Relaxed crystal structures

VMnIn2 (P4/mmm), relaxed in r2SCAN:
{"group": "P4/mmm", "cell": {"a": 4.794, "c": 3.223}, "sites": [["V", "1a", 0, 0, 0], ["Mn", "1c", 0.5, 0.5, 0], ["In", "2e", 0, 0.5, 0.5]]}

VMnIn2 (P4/mbm), relaxed in r2SCAN:
{"group": "P4/mbm", "cell": {"a": 9.671, "c": 3.174}, "sites": [["V", "4h", 0.2212, 0.7212, 0.5], ["Mn", "2c", 0, 0.5, -0.5], ["Mn", "2b", 0, 0, 0.5], ["In", "8i", 0.0244, 0.2489, 0]]}

V2MnIn5 (P4/mbm), relaxed in r2SCAN:
{"group": "P4/mbm", "cell": {"a": 10.263, "c": 3.045}, "sites": [["V", "4h", 0.1747, 0.6747, 0.5], ["In", "2d", 0, 0.5, 0], ["Mn", "2b", 0, 0, 0.5], ["In", "8i", 0.0702, 0.219, 0]]}

VMnIn2 (P4mm), relaxed in r2SCAN:
{"group": "P4mm", "cell": {"a": 3.36, "c": 6.671}, "sites": [["V", "1a", 0, 0, 0], ["Mn", "1b", 0.5, 0.5, 0.1858], ["In", "1a", 0, 0, 0.4358], ["In", "1b", 0.5, 0.5, 0.7478]]}

VMnIn2 (P-1), relaxed in r2SCAN:
{"group": "P-1", "cell": {"a": 4.32, "b": 4.319, "c": 51.109, "alpha": 87.45, "beta": 87.83, "gamma": 90.2}, "sites": [["V", "2i", 0.17, 0.1562, 0.1775], ["V", "2i", 0.1977, 0.1887, 0.1161], ["V", "2i", 0.2239, 0.2195, 0.0579], ["V", "2i", 0.25, 0.25, 1], ["V", "2i", 0.2761, 0.2806, 0.9421], ["V", "2i", 0.3025, 0.3115, 0.8836], ["Mn", "2i", 0.1851, 0.6739, 0.144], ["Mn", "2i", 0.2108, 0.7042, 0.0869], ["Mn", "2i", 0.2369, 0.7347, 0.029], ["Mn", "2i", 0.2631, 0.7653, 0.971], ["Mn", "2i", 0.2892, 0.7959, 0.9131], ["Mn", "2i", 0.3149, 0.8261, 0.856], ["In", "2i", 0.1439, 0.7225, 0.6111], ["In", "2i", 0.0748, -0.0205, 0.4438], ["In", "2i", 0.3931, 0.9214, 0.6665], ["In", "2i", 0.1501, 0.632, 0.2224], ["In", "2i", 0.2501, 0.2499, 0.5], ["In", "2i", 0.3769, 0.351, 0.2774], ["In", "2i", 0.1247, 1.1513, 0.7225], ["In", "2i", 0.33, 0.3438, 0.8225], ["In", "2i", 0.3499, 0.8679, 0.7776], ["In", "2i", 0.4251, 0.5208, 0.5557], ["In", "2i", 0.1067, 0.5782, 0.3336], ["In", "2i", 0.6442, 0.2222, 0.6111]]}
